Relaxed structures from a DFT study of these cases:
- MoCl5 adsorbed on a full inhibitor layer of (dimethylamino)trimethylsilane (bound by SiMe3(NMe2) → SiC5H14N* + ½ H2; 1.9 per nm²), less one molecule per cell, on bare Ru(0001)
- the reaction MoCl5 → MoCl4* + Cl* at a full inhibitor layer of (dimethylamino)trimethylsilane (bound by SiMe3(NMe2) → SiC5H14N* + ½ H2; 1.9 per nm²), less one molecule per cell, on bare Ru(0001)
- MoCl5 adsorbed on a full inhibitor layer of (dimethylamino)trimethylsilane (bound by SiMe3(NMe2) → SiC5H14N* + ½ H2; 1.9 per nm²) on bare Ru(0001)
- the reaction MoCl5 → MoCl4* + Cl* at a full inhibitor layer of (dimethylamino)trimethylsilane (bound by SiMe3(NMe2) → SiC5H14N* + ½ H2; 1.9 per nm²) on bare Ru(0001)

They can include metastable forms and reference structures, such as a clean host or a free molecule. Learned potentials proposed many of the starting structures, and made any amorphous part.

A slab (C15Cl5H42MoN3Ru100Si3, net moment 0.3 μB), relaxed in r2SCAN+rVV10 with the first 50 atoms held:
169
Lattice="13.485 0 0 -6.7425 11.6784 0 0 0 27.5" pbc="T T F"
Ru 0 1.557 6
Ru 2.697 1.557 6
Ru 5.394 1.557 6
Ru 8.091 1.557 6
Ru 10.788 1.557 6
Ru -1.349 3.893 6
Ru 1.348 3.893 6
Ru 4.045 3.893 6
Ru 6.742 3.893 6
Ru 9.439 3.893 6
Ru -2.697 6.229 6
Ru 0 6.229 6
Ru 2.697 6.229 6
Ru 5.394 6.229 6
Ru 8.091 6.229 6
Ru -4.046 8.564 6
Ru -1.349 8.564 6
Ru 1.348 8.564 6
Ru 4.045 8.564 6
Ru 6.742 8.564 6
Ru -5.394 10.9 6
Ru -2.697 10.9 6
Ru 0 10.9 6
Ru 2.697 10.9 6
Ru 5.394 10.9 6
Ru 1.348 0.779 8.126
Ru 4.045 0.779 8.126
Ru 6.742 0.779 8.126
Ru 9.439 0.779 8.126
Ru 12.136 0.779 8.126
Ru 0 3.114 8.126
Ru 2.697 3.114 8.126
Ru 5.394 3.114 8.126
Ru 8.091 3.114 8.126
Ru 10.788 3.114 8.126
Ru -1.349 5.45 8.126
Ru 1.348 5.45 8.126
Ru 4.045 5.45 8.126
Ru 6.742 5.45 8.126
Ru 9.439 5.45 8.126
Ru -2.697 7.786 8.126
Ru 0 7.786 8.126
Ru 2.697 7.786 8.126
Ru 5.394 7.786 8.126
Ru 8.091 7.786 8.126
Ru -4.046 10.121 8.126
Ru -1.349 10.121 8.126
Ru 1.348 10.121 8.126
Ru 4.045 10.121 8.126
Ru 6.742 10.121 8.126
Ru 2.699 1.561 10.23
Ru 8.074 1.553 10.217
Ru 4.035 3.885 10.234
Ru 9.437 3.891 10.24
Ru -2.7 6.225 10.237
Ru 0.005 6.237 10.248
Ru 5.393 6.215 10.243
Ru -1.332 8.578 10.201
Ru 4.038 8.573 10.246
Ru 6.749 8.563 10.249
Ru -2.702 10.908 10.25
Ru 5.385 10.896 10.248
Ru 0.016 1.559 10.259
Ru 5.392 1.551 10.259
Ru 10.794 1.566 10.257
Ru -1.356 3.888 10.258
Ru 1.359 3.887 10.257
Ru 6.732 3.903 10.257
Ru 2.7 6.213 10.257
Ru 8.101 6.237 10.278
Ru -4.062 8.566 10.252
Ru 1.338 8.575 10.293
Ru -5.383 10.907 10.264
Ru 0.006 10.903 10.27
Ru 2.687 10.894 10.264
Ru 4.041 0.787 12.289
Ru 6.752 0.793 12.343
Ru 9.426 0.805 12.282
Ru 12.151 0.755 12.298
Ru 0.007 3.136 12.329
Ru 2.694 3.107 12.296
Ru 5.348 3.128 12.312
Ru 8.057 3.097 12.285
Ru 10.786 3.116 12.289
Ru 1.364 5.41 12.284
Ru 6.747 5.416 12.292
Ru -1.294 5.459 12.291
Ru -2.713 7.798 12.262
Ru -0.039 7.769 12.325
Ru 2.707 7.755 12.293
Ru 5.351 7.783 12.274
Ru -4.004 10.13 12.342
Ru -1.347 10.134 12.272
Ru 4.032 10.132 12.282
Ru 6.735 10.14 12.288
Ru 1.305 0.766 12.37
Ru 9.439 5.416 12.401
Ru 4.054 5.49 12.371
Ru 8.069 7.739 12.4
Ru 1.355 10.129 12.425
C 0.094 0.02 14
C 8.015 1.434 14.006
C 4.077 6.87 14.02
H 12.473 0.353 14.146
H 9.151 1.255 14.139
H 3.126 7.495 14.196
H 4.923 7.629 14.181
H 6.769 10.56 14.189
H -0.58 3.169 14.267
H 7.908 2.461 14.427
Cl -1.021 6.67 14.445
H 5.491 3.253 14.509
Mo -3.57 7.144 14.505
Cl 9.757 4.691 14.681
Cl 7.52 7.306 14.712
H 3.528 9.497 14.731
Cl -3.721 9.633 14.688
N 1.572 10.321 14.77
H -1.471 10.806 14.827
H 3.48 11.268 14.788
H 2.834 1.326 15.111
H 1.023 3.249 15.119
H 3.809 3.413 15.074
H 1.812 5.31 15.104
H 1.438 8.248 15.154
H -0.099 9.097 15.222
C 2.998 10.36 15.156
Si 7.479 0.175 15.28
C -0.048 3.176 15.291
H 11.076 1.856 15.432
C 4.845 3.471 15.412
H 5.106 0.743 15.454
C 0.955 9.173 15.47
C -1.056 11.504 15.554
H -0.414 4.104 15.745
Si 0.569 0.584 15.765
Si 4.084 6.071 15.762
H 7.248 4.561 15.89
C 2.351 1.024 16.044
N 5.143 4.734 15.999
C 2.313 5.548 16.048
N -0.383 2.021 16.051
H 5.032 2.653 16.119
H 3.111 10.32 16.247
C 11.687 1.939 16.35
H 2.893 0.164 16.437
H 1.746 6.354 16.522
C 6.455 4.774 16.617
H 1.06 9.272 16.561
H -1.231 11.091 16.553
H 2.247 4.675 16.7
H 5.731 10.587 16.729
H 2.426 1.841 16.767
H 5.536 7.859 16.756
H 7.407 10.046 16.795
C 8.168 0.718 16.938
H 9.204 1.054 16.889
H 11.357 2.843 16.872
Cl -3.165 7.268 16.869
C 6.755 10.915 16.926
H 11.484 1.077 16.987
H 6.66 5.751 17.049
C 4.573 7.398 16.984
H 3.817 8.187 16.98
H 7.569 1.565 17.287
H 6.515 4.025 17.418
H 1.348 11.615 17.699
H 4.62 6.994 17.999
H 6.82 11.23 17.97

A slab (C15Cl5H42MoN3Ru100Si3, net moment 0.5 μB), relaxed in r2SCAN+rVV10 with the first 50 atoms held:
169
Lattice="13.485 0 0 -6.7425 11.6784 0 0 0 27.5" pbc="T T F"
Ru 0 1.557 6
Ru 2.697 1.557 6
Ru 5.394 1.557 6
Ru 8.091 1.557 6
Ru 10.788 1.557 6
Ru -1.349 3.893 6
Ru 1.348 3.893 6
Ru 4.045 3.893 6
Ru 6.742 3.893 6
Ru 9.439 3.893 6
Ru -2.697 6.229 6
Ru 0 6.229 6
Ru 2.697 6.229 6
Ru 5.394 6.229 6
Ru 8.091 6.229 6
Ru -4.046 8.564 6
Ru -1.349 8.564 6
Ru 1.348 8.564 6
Ru 4.045 8.564 6
Ru 6.742 8.564 6
Ru -5.394 10.9 6
Ru -2.697 10.9 6
Ru 0 10.9 6
Ru 2.697 10.9 6
Ru 5.394 10.9 6
Ru 1.348 0.779 8.126
Ru 4.045 0.779 8.126
Ru 6.742 0.779 8.126
Ru 9.439 0.779 8.126
Ru 12.136 0.779 8.126
Ru 0 3.114 8.126
Ru 2.697 3.114 8.126
Ru 5.394 3.114 8.126
Ru 8.091 3.114 8.126
Ru 10.788 3.114 8.126
Ru -1.349 5.45 8.126
Ru 1.348 5.45 8.126
Ru 4.045 5.45 8.126
Ru 6.742 5.45 8.126
Ru 9.439 5.45 8.126
Ru -2.697 7.786 8.126
Ru 0 7.786 8.126
Ru 2.697 7.786 8.126
Ru 5.394 7.786 8.126
Ru 8.091 7.786 8.126
Ru -4.046 10.121 8.126
Ru -1.349 10.121 8.126
Ru 1.348 10.121 8.126
Ru 4.045 10.121 8.126
Ru 6.742 10.121 8.126
Ru 2.699 1.562 10.233
Ru 8.073 1.553 10.22
Ru 4.038 3.884 10.228
Ru 6.734 3.905 10.247
Ru 9.438 3.894 10.247
Ru -2.701 6.219 10.238
Ru 0.007 6.235 10.247
Ru 5.396 6.216 10.25
Ru -4.069 8.567 10.239
Ru -1.324 8.578 10.194
Ru 4.041 8.572 10.249
Ru -2.699 10.906 10.246
Ru 0.015 1.561 10.256
Ru 5.397 1.552 10.255
Ru 10.795 1.567 10.252
Ru -1.357 3.889 10.254
Ru 1.358 3.888 10.254
Ru 2.701 6.214 10.258
Ru 8.102 6.239 10.284
Ru 1.342 8.576 10.297
Ru 6.752 8.559 10.253
Ru -5.393 10.911 10.258
Ru 0.002 10.901 10.293
Ru 2.686 10.89 10.267
Ru 5.383 10.893 10.25
Ru -2.705 7.78 12.224
Ru 4.045 0.814 12.29
Ru 6.76 0.81 12.349
Ru 9.437 0.8 12.279
Ru 12.152 0.759 12.298
Ru 0.004 3.136 12.328
Ru 2.712 3.109 12.297
Ru 5.349 3.139 12.295
Ru 8.052 3.097 12.289
Ru 10.793 3.117 12.283
Ru 1.362 5.414 12.282
Ru 6.743 5.409 12.293
Ru -1.298 5.453 12.296
Ru -0.025 7.755 12.317
Ru 2.713 7.752 12.303
Ru 5.364 7.776 12.282
Ru -1.384 10.128 12.305
Ru 4.028 10.13 12.288
Ru 6.738 10.14 12.29
Ru -4.008 10.154 12.307
Ru 1.307 0.768 12.36
Ru 9.428 5.414 12.423
Ru 4.073 5.48 12.38
Ru 8.072 7.772 12.419
Ru 1.354 10.137 12.422
C 0.097 0.037 13.999
C 8.082 1.467 13.992
C 4.122 6.855 14.021
H 9.22 1.258 14.115
H 12.48 0.378 14.153
H -0.677 3.175 14.243
H 3.162 7.461 14.211
H 4.966 7.625 14.179
H 6.768 10.587 14.208
H 8.019 2.513 14.38
Cl -0.948 6.593 14.452
Mo -3.448 7.179 14.502
Cl -2.954 9.651 14.452
H 3.408 9.433 14.724
H 5.093 0.223 14.849
Cl 9.576 4.813 14.761
Cl 7.733 7.779 14.801
N 1.506 10.368 14.777
H 3.468 11.202 14.804
H 5.033 3.445 14.99
H 2.782 1.762 15.116
H 0.941 3.373 15.061
H 1.276 8.305 15.172
H -0.229 9.225 15.19
C 2.935 10.318 15.164
Si 7.537 0.279 15.323
C -0.117 3.226 15.253
H 2.794 4.128 15.331
H 11.089 1.806 15.479
C 0.822 9.252 15.468
H 1.806 5.56 15.608
C 5.734 0.222 15.729
Si 0.631 0.659 15.726
H 6.668 3.381 15.659
H -0.534 4.13 15.709
Si 4.219 6.07 15.762
H 3.018 0.219 15.928
C 2.412 1.126 15.925
C 5.647 3.728 15.854
C 2.697 5.022 15.95
N -0.361 2.061 16.033
N 5.645 5.157 16.066
H 5.513 1.127 16.299
H 3.051 10.255 16.253
C 11.725 1.914 16.378
H -1.268 11.047 16.36
H 0.902 9.355 16.56
H 5.268 3.18 16.734
H 7.638 5.265 16.73
H 4.931 8.251 16.775
H 7.597 10.143 16.799
H 5.902 10.623 16.786
H 9.424 0.882 16.896
H 2.558 1.637 16.882
H 11.37 2.8 16.915
Cl -3.03 7.431 16.86
H 3.192 7.981 16.932
C 6.921 10.992 16.936
C 8.347 0.741 16.952
H 11.581 1.043 17.017
H 2.534 4.714 16.986
C 4.168 7.494 16.977
C 6.634 5.551 17.058
H 6.639 6.629 17.206
H 7.909 1.686 17.287
H 8.138 0 17.728
H 6.443 5.07 18.03
H 4.313 7.138 17.999
H -6.472 11.332 17.97

A slab (C15Cl5H42MoN3Ru100Si3, net moment 0.6 μB), relaxed in r2SCAN+rVV10 with the first 50 atoms held:
169
Lattice="13.485 0 0 -6.7425 11.6784 0 0 0 27.5" pbc="T T F"
Ru 0 1.557 6
Ru 2.697 1.557 6
Ru 5.394 1.557 6
Ru 8.091 1.557 6
Ru 10.788 1.557 6
Ru -1.349 3.893 6
Ru 1.348 3.893 6
Ru 4.045 3.893 6
Ru 6.742 3.893 6
Ru 9.439 3.893 6
Ru -2.697 6.229 6
Ru 0 6.229 6
Ru 2.697 6.229 6
Ru 5.394 6.229 6
Ru 8.091 6.229 6
Ru -4.046 8.564 6
Ru -1.349 8.564 6
Ru 1.348 8.564 6
Ru 4.045 8.564 6
Ru 6.742 8.564 6
Ru -5.394 10.9 6
Ru -2.697 10.9 6
Ru 0 10.9 6
Ru 2.697 10.9 6
Ru 5.394 10.9 6
Ru 1.348 0.779 8.126
Ru 4.045 0.779 8.126
Ru 6.742 0.779 8.126
Ru 9.439 0.779 8.126
Ru 12.136 0.779 8.126
Ru 0 3.114 8.126
Ru 2.697 3.114 8.126
Ru 5.394 3.114 8.126
Ru 8.091 3.114 8.126
Ru 10.788 3.114 8.126
Ru -1.349 5.45 8.126
Ru 1.348 5.45 8.126
Ru 4.045 5.45 8.126
Ru 6.742 5.45 8.126
Ru 9.439 5.45 8.126
Ru -2.697 7.786 8.126
Ru 0 7.786 8.126
Ru 2.697 7.786 8.126
Ru 5.394 7.786 8.126
Ru 8.091 7.786 8.126
Ru -4.046 10.121 8.126
Ru -1.349 10.121 8.126
Ru 1.348 10.121 8.126
Ru 4.045 10.121 8.126
Ru 6.742 10.121 8.126
Ru 2.699 1.56 10.234
Ru 8.071 1.555 10.218
Ru 10.793 1.565 10.248
Ru -1.356 3.895 10.243
Ru 4.036 3.881 10.235
Ru -2.703 6.241 10.241
Ru -0.001 6.24 10.229
Ru 5.391 6.209 10.245
Ru -1.344 8.574 10.219
Ru 4.039 8.573 10.246
Ru 6.746 8.565 10.245
Ru 5.385 10.896 10.246
Ru 0.013 1.556 10.259
Ru 5.395 1.55 10.26
Ru 1.366 3.877 10.258
Ru 6.733 3.899 10.26
Ru 9.43 3.887 10.255
Ru 2.709 6.207 10.258
Ru 8.101 6.233 10.268
Ru -4.042 8.561 10.255
Ru 1.345 8.575 10.276
Ru -5.381 10.906 10.264
Ru -2.701 10.894 10.26
Ru 0.005 10.902 10.268
Ru 2.691 10.896 10.257
Ru 4.038 0.788 12.284
Ru 6.754 0.79 12.336
Ru 9.43 0.807 12.277
Ru 12.145 0.759 12.294
Ru -0.011 3.115 12.319
Ru 2.7 3.098 12.297
Ru 5.351 3.123 12.319
Ru 8.062 3.1 12.304
Ru 10.793 3.107 12.275
Ru 1.348 5.426 12.292
Ru 6.757 5.416 12.29
Ru 9.444 5.404 12.344
Ru -1.316 5.47 12.276
Ru 8.032 7.749 12.341
Ru -0.016 7.781 12.312
Ru 2.722 7.769 12.284
Ru 5.359 7.777 12.273
Ru -1.342 10.121 12.285
Ru 4.03 10.129 12.28
Ru 6.73 10.141 12.284
Ru 1.297 0.768 12.368
Ru 4.06 5.483 12.367
Ru -2.668 7.786 12.433
Ru -4.018 10.148 12.359
Ru 1.367 10.124 12.414
C 0.067 0.043 14.007
C 8.016 1.424 14.004
C 4.097 6.822 14.049
H 12.441 0.364 14.139
H 9.142 1.214 14.145
H -0.715 3.177 14.246
Cl 0.078 6.193 14.211
H 3.141 7.42 14.238
H 4.922 7.605 14.188
H 6.751 10.588 14.198
H 7.93 2.448 14.44
H 5.677 3.223 14.414
Mo -3.543 7.571 14.511
Cl 9.967 5.111 14.721
Cl 7.518 7.395 14.676
H 3.562 9.527 14.728
N 1.59 10.307 14.749
H -1.418 10.598 14.739
Cl -3.981 9.95 14.796
H 3.479 11.297 14.788
H 2.731 1.505 15.126
H 4.027 3.338 15.092
H -0.011 8.96 15.138
C 3.011 10.38 15.149
Si 7.437 0.133 15.234
H 5.003 0.563 15.239
H 0.846 3.334 15.162
H 1.598 8.258 15.246
C -0.224 3.203 15.292
H 10.95 1.863 15.361
C 5.079 3.429 15.357
C -1.097 11.381 15.432
H 2.184 4.698 15.474
C 1.008 9.147 15.462
H -0.657 4.105 15.736
Si 0.504 0.646 15.771
H 7.492 4.582 15.752
Si 4.257 6 15.779
N 5.385 4.701 15.918
N -0.529 2.03 16.033
H 5.34 2.612 16.044
C 2.246 1.235 16.068
H 3.114 10.338 16.242
C 11.539 1.899 16.297
C 2.587 5.338 16.258
Cl -2.082 7.7 16.341
H 1.86 6.135 16.425
H -1.302 11.011 16.443
H 2.845 0.457 16.541
C 6.711 4.763 16.499
H 1.014 9.31 16.549
H 2.232 2.109 16.725
H 5.674 7.858 16.715
H 5.735 10.591 16.736
C 8.037 0.667 16.931
H 9.064 1.033 16.933
H 11.341 0.995 16.873
H 11.178 2.762 16.868
H 6.9 5.739 16.94
H 7.43 10.144 16.887
C 4.751 7.343 16.984
H 3.953 8.09 17.019
C 6.732 10.981 16.959
H 2.674 4.756 17.179
H 7.399 1.488 17.273
H 6.81 4.006 17.29
H 1.207 11.546 17.672
H 4.864 6.939 17.993
H 6.736 11.341 17.991

A slab (C10Cl5H28MoN2Ru100Si2, net moment 0.7 μB), relaxed in r2SCAN+rVV10 with the first 50 atoms held:
148
Lattice="13.485 0 0 -6.7425 11.6784 0 0 0 25" pbc="T T F"
Ru 0 1.557 6
Ru 2.697 1.557 6
Ru 5.394 1.557 6
Ru 8.091 1.557 6
Ru 10.788 1.557 6
Ru -1.349 3.893 6
Ru 1.348 3.893 6
Ru 4.045 3.893 6
Ru 6.742 3.893 6
Ru 9.439 3.893 6
Ru -2.697 6.229 6
Ru 0 6.229 6
Ru 2.697 6.229 6
Ru 5.394 6.229 6
Ru 8.091 6.229 6
Ru -4.046 8.564 6
Ru -1.349 8.564 6
Ru 1.348 8.564 6
Ru 4.045 8.564 6
Ru 6.742 8.564 6
Ru -5.394 10.9 6
Ru -2.697 10.9 6
Ru 0 10.9 6
Ru 2.697 10.9 6
Ru 5.394 10.9 6
Ru 1.348 0.779 8.126
Ru 4.045 0.779 8.126
Ru 6.742 0.779 8.126
Ru 9.439 0.779 8.126
Ru 12.136 0.779 8.126
Ru 0 3.114 8.126
Ru 2.697 3.114 8.126
Ru 5.394 3.114 8.126
Ru 8.091 3.114 8.126
Ru 10.788 3.114 8.126
Ru -1.349 5.45 8.126
Ru 1.348 5.45 8.126
Ru 4.045 5.45 8.126
Ru 6.742 5.45 8.126
Ru 9.439 5.45 8.126
Ru -2.697 7.786 8.126
Ru 0 7.786 8.126
Ru 2.697 7.786 8.126
Ru 5.394 7.786 8.126
Ru 8.091 7.786 8.126
Ru -4.046 10.121 8.126
Ru -1.349 10.121 8.126
Ru 1.348 10.121 8.126
Ru 4.045 10.121 8.126
Ru 6.742 10.121 8.126
Ru 0.003 1.565 10.246
Ru 2.693 1.562 10.246
Ru 8.088 1.551 10.241
Ru -2.697 6.226 10.23
Ru 5.39 6.229 10.229
Ru -1.342 8.569 10.248
Ru 4.036 8.566 10.241
Ru -5.396 10.911 10.247
Ru 5.398 1.557 10.254
Ru 10.783 1.555 10.256
Ru -1.338 3.887 10.261
Ru 1.347 3.885 10.262
Ru 4.049 3.901 10.256
Ru 6.748 3.895 10.256
Ru 9.434 3.9 10.264
Ru 0.005 6.217 10.257
Ru 2.693 6.222 10.269
Ru 8.091 6.217 10.273
Ru -4.051 8.553 10.274
Ru 1.35 8.568 10.261
Ru 6.747 8.551 10.267
Ru -2.685 10.889 10.254
Ru 0.006 10.889 10.252
Ru 2.691 10.89 10.255
Ru 5.391 10.9 10.261
Ru 1.343 0.738 12.32
Ru 4.055 0.779 12.273
Ru 6.72 0.797 12.273
Ru 9.465 0.771 12.279
Ru 12.107 0.762 12.277
Ru 2.728 3.113 12.319
Ru 5.395 3.073 12.277
Ru 8.1 3.09 12.34
Ru 10.794 3.102 12.28
Ru -1.34 5.447 12.278
Ru 1.352 5.466 12.291
Ru 4.031 5.491 12.31
Ru -2.671 7.763 12.306
Ru 0.022 7.762 12.296
Ru 2.699 7.767 12.289
Ru 5.33 7.822 12.285
Ru -4.041 10.136 12.279
Ru -1.368 10.13 12.333
Ru 4.067 10.121 12.288
Ru 6.708 10.121 12.288
Ru 0.003 3.098 12.398
Ru 6.677 5.415 12.361
Ru 9.485 5.419 12.361
Ru 8.065 7.832 12.377
Ru 1.354 10.13 12.391
H 3.083 3.531 14.335
C 1.309 0.289 14.402
Cl -2.959 6.379 14.435
C -1.659 10.309 14.443
H 9.143 0.516 14.523
Mo 8.071 5.913 14.488
H 0.108 7.296 14.519
Cl 5.626 5.446 14.579
N 1.376 10.334 14.65
H 7.364 0.651 14.683
N -0.018 3.015 14.676
H 11.347 3.14 14.708
Cl 8.33 3.419 14.719
Cl 7.788 8.32 14.711
H -1.864 11.348 14.743
H -6.296 11.362 14.716
H -4.535 11.428 14.743
H 11.995 1.488 14.848
H -2.515 9.704 14.782
H 3.469 10.104 14.841
H 1.089 4.822 14.856
H -0.673 5.002 14.945
H 2.556 8.589 14.927
C 8.246 0.081 15.003
C -1.334 2.53 15.146
C 2.906 2.855 15.205
C 0.168 4.372 15.238
C 2.55 9.639 15.223
Si 1.298 1.908 15.29
H 3.76 2.174 15.25
Si -0.181 9.69 15.366
C -0.031 7.837 15.472
H -0.944 7.446 15.928
H 8.37 0.219 16.085
H 2.981 3.54 16.057
H 0.811 7.551 16.11
H -1.418 2.611 16.237
H 0.208 4.345 16.336
H 2.557 9.713 16.319
Cl 8.201 5.814 16.869
C 0.964 1.612 17.114
C -0.255 10.297 17.142
H -0.43 11.372 17.212
H 0.102 0.964 17.277
H 1.834 1.098 17.533
H -1.102 9.801 17.626
H 0.822 2.527 17.695
H 0.635 10.057 17.729

A slab (C10Cl5H28MoN2Ru100Si2, net moment 0.6 μB), relaxed in r2SCAN+rVV10 with the first 50 atoms held:
148
Lattice="13.485 0 0 -6.7425 11.6784 0 0 0 25" pbc="T T F"
Ru 0 1.557 6
Ru 2.697 1.557 6
Ru 5.394 1.557 6
Ru 8.091 1.557 6
Ru 10.788 1.557 6
Ru -1.349 3.893 6
Ru 1.348 3.893 6
Ru 4.045 3.893 6
Ru 6.742 3.893 6
Ru 9.439 3.893 6
Ru -2.697 6.229 6
Ru 0 6.229 6
Ru 2.697 6.229 6
Ru 5.394 6.229 6
Ru 8.091 6.229 6
Ru -4.046 8.564 6
Ru -1.349 8.564 6
Ru 1.348 8.564 6
Ru 4.045 8.564 6
Ru 6.742 8.564 6
Ru -5.394 10.9 6
Ru -2.697 10.9 6
Ru 0 10.9 6
Ru 2.697 10.9 6
Ru 5.394 10.9 6
Ru 1.348 0.779 8.126
Ru 4.045 0.779 8.126
Ru 6.742 0.779 8.126
Ru 9.439 0.779 8.126
Ru 12.136 0.779 8.126
Ru 0 3.114 8.126
Ru 2.697 3.114 8.126
Ru 5.394 3.114 8.126
Ru 8.091 3.114 8.126
Ru 10.788 3.114 8.126
Ru -1.349 5.45 8.126
Ru 1.348 5.45 8.126
Ru 4.045 5.45 8.126
Ru 6.742 5.45 8.126
Ru 9.439 5.45 8.126
Ru -2.697 7.786 8.126
Ru 0 7.786 8.126
Ru 2.697 7.786 8.126
Ru 5.394 7.786 8.126
Ru 8.091 7.786 8.126
Ru -4.046 10.121 8.126
Ru -1.349 10.121 8.126
Ru 1.348 10.121 8.126
Ru 4.045 10.121 8.126
Ru 6.742 10.121 8.126
Ru 0.003 1.568 10.245
Ru 8.1 1.552 10.249
Ru 6.742 3.874 10.2
Ru 5.375 6.235 10.204
Ru -1.35 8.555 10.235
Ru 4.037 8.579 10.24
Ru -5.4 10.912 10.248
Ru 2.691 1.565 10.267
Ru 5.388 1.563 10.252
Ru 10.786 1.559 10.262
Ru -1.344 3.889 10.251
Ru 1.346 3.888 10.27
Ru 4.048 3.898 10.282
Ru 9.445 3.899 10.281
Ru -2.708 6.227 10.267
Ru 0.002 6.22 10.26
Ru 2.691 6.221 10.259
Ru 8.094 6.23 10.257
Ru -4.046 8.549 10.261
Ru 1.344 8.572 10.264
Ru 6.745 8.559 10.279
Ru -2.687 10.889 10.257
Ru 0.006 10.883 10.261
Ru 2.692 10.892 10.254
Ru 5.392 10.901 10.261
Ru 6.718 5.438 12.236
Ru 1.341 0.743 12.325
Ru 4.054 0.763 12.281
Ru 6.753 0.778 12.257
Ru 9.472 0.779 12.29
Ru 12.117 0.762 12.281
Ru 2.713 3.126 12.344
Ru 5.445 3.133 12.314
Ru 8.094 3.097 12.313
Ru 10.79 3.091 12.287
Ru -1.327 5.47 12.278
Ru 1.342 5.482 12.289
Ru 4.073 5.49 12.322
Ru -2.661 7.789 12.295
Ru -0.01 7.763 12.296
Ru 2.668 7.782 12.279
Ru 5.358 7.799 12.313
Ru -4.038 10.125 12.272
Ru -1.374 10.144 12.328
Ru 4.067 10.135 12.287
Ru 6.712 10.132 12.293
Ru -0.008 3.111 12.393
Ru 9.488 5.431 12.409
Ru 8.086 7.834 12.396
Ru 1.359 10.134 12.395
H 3.162 3.701 14.178
C 1.395 0.4 14.429
C -1.613 10.717 14.373
Cl 6.834 3.385 14.465
Mo 7.474 5.954 14.492
Cl 4.936 6.611 14.462
H 5.152 0.123 14.597
H 9.404 0.299 14.586
H 0.036 7.467 14.581
N -0.04 3.048 14.663
H 11.323 2.961 14.731
N 1.378 10.285 14.668
H 7.674 0.687 14.806
H 12.136 1.382 14.835
Cl 9.777 5.345 14.81
Cl 8.087 8.276 14.766
H -2.559 10.33 14.785
H -6.175 11.45 14.785
H -4.42 11.583 14.755
H 0.922 4.93 14.868
H -0.85 4.991 14.858
H 2.252 8.361 14.888
H 3.405 9.708 14.869
C -1.294 2.431 15.147
C 2.935 3.047 15.068
C 1.723 11.662 15.078
H 3.805 2.4 15.204
C 0.016 4.42 15.21
C 2.417 9.389 15.223
Si 1.367 2.048 15.251
Si -0.273 9.872 15.337
H -1.482 7.726 15.443
C -0.426 8.014 15.42
H 2.97 3.802 15.863
H 8.63 0.046 16.162
H -1.361 2.486 16.241
H -0.004 4.41 16.308
H 0.049 7.638 16.332
H 2.42 9.415 16.321
Cl 7.002 5.683 16.814
C 1.154 1.83 17.105
C -0.315 10.485 17.112
H -0.357 11.573 17.181
H 0.335 1.152 17.355
H 2.071 1.377 17.494
H 1.004 2.766 17.648
H -1.224 10.094 17.578
H 0.528 10.135 17.714
